Relaxed point defects in InNNi3 (Pm-3m)

Each is one defect in a periodic cell, named by the atoms that it adds and removes. Nearby atoms may have rearranged, and its site needn't be the most stable one. Unless it was free, the lattice is the bulk crystal's, which may come from another functional.

One N vacancy (In12N11Ni36), relaxed in r2SCAN:
59
Lattice="3.8373 7.6746 3.8373 3.8373 3.8373 -7.6746 -7.6746 3.8373 3.8373" pbc="T T T"
Ni 1.928 3.837 -5.757
Ni 0.01 5.756 -5.752
N 1.934 5.758 -5.754
Ni 3.835 5.757 -5.757
In 3.866 7.647 -3.867
In 0 3.838 -3.836
Ni -1.923 5.762 -3.838
Ni 1.926 5.758 -3.839
In -3.809 7.703 -3.809
In -0.029 7.702 -3.808
Ni 1.912 9.591 -3.836
Ni 5.76 9.587 -3.837
Ni 0 1.921 -1.911
Ni -1.917 3.847 -1.917
Ni 1.921 3.836 -1.913
Ni -3.838 5.762 -1.923
N -1.919 5.766 -1.919
Ni -0.001 5.76 -1.919
N 1.919 5.756 -1.919
Ni -1.92 7.669 -1.92
Ni 1.913 7.676 -1.921
Ni 0.003 9.593 -1.917
N 1.903 9.591 -1.921
Ni 3.827 9.593 -1.923
N 5.757 9.593 -1.919
Ni 1.91 11.513 -1.917
Ni -1.911 1.921 0
In -3.836 3.838 0
In 0.03 3.813 0.03
Ni -5.752 5.756 0.01
Ni -1.919 5.76 -0.001
Ni 1.919 5.752 0.001
In -3.808 7.702 -0.029
In -0.03 7.699 -0.03
In 3.836 7.674 0
Ni -1.917 9.593 0.003
Ni 1.911 9.591 0
In -0.028 11.484 -0.028
Ni -5.757 3.837 1.928
Ni -1.913 3.836 1.921
Ni 1.92 3.843 1.92
N 1.919 5.746 1.919
N -5.754 5.758 1.934
Ni -3.839 5.758 1.926
N -1.919 5.756 1.919
Ni 0.001 5.752 1.919
Ni -1.921 7.676 1.913
Ni 1.917 7.665 1.917
Ni -3.836 9.591 1.912
N -1.921 9.591 1.903
Ni 0 9.591 1.911
N 1.919 9.593 1.919
Ni -1.917 11.513 1.91
Ni -5.757 5.757 3.835
In 0 7.674 3.836
Ni -1.923 9.593 3.827
In -3.867 7.647 3.866
Ni -3.837 9.587 5.76
N -1.919 9.593 5.757
